Relaxed structures from a DFT study of gaseous Si(nPr)Cl3; name: trichloro(propyl)silane

They can include metastable forms and fragments. An ion may have rearranged or come apart. Learned potentials proposed many of the starting structures.

The cation of Si(nPr)Cl3 (3 C, 3 Cl, 7 H and 1 Si atoms, charge +1, doublet), relaxed in ωB97X-D3(BJ):
14
pbc="F F F"
Si 1.71 -0.984 0.036
C -0.88 1.418 0.629
C -1.11 0.035 0.039
C -0.126 -0.519 -0.915
H -0.144 1.374 1.448
H -0.523 2.133 -0.127
H -1.815 1.807 1.057
H -1.423 -0.71 0.787
H -1.991 0.084 -0.666
H -0.306 -1.543 -1.279
H 0.304 0.16 -1.671
Cl 2.522 0.791 0.385
Cl 2.618 -2.047 -1.371
Cl 1.165 -1.999 1.649

The anion of Si(nPr)Cl3 (3 C, 3 Cl, 7 H and 1 Si atoms, charge -1, doublet), relaxed in ωB97X-D3(BJ):
14
pbc="F F F"
Si 2.179 -0.019 0.186
C -2.081 0.036 0.054
C -0.65 0.058 0.596
C 0.416 -0.046 -0.497
H -2.253 0.874 -0.642
H -2.278 -0.899 -0.499
H -2.828 0.111 0.863
H -0.49 0.989 1.168
H -0.515 -0.773 1.31
H 0.297 -0.985 -1.064
H 0.324 0.795 -1.206
Cl 2.281 2.247 0.468
Cl 3.386 -0.172 -1.553
Cl 2.212 -2.218 0.816
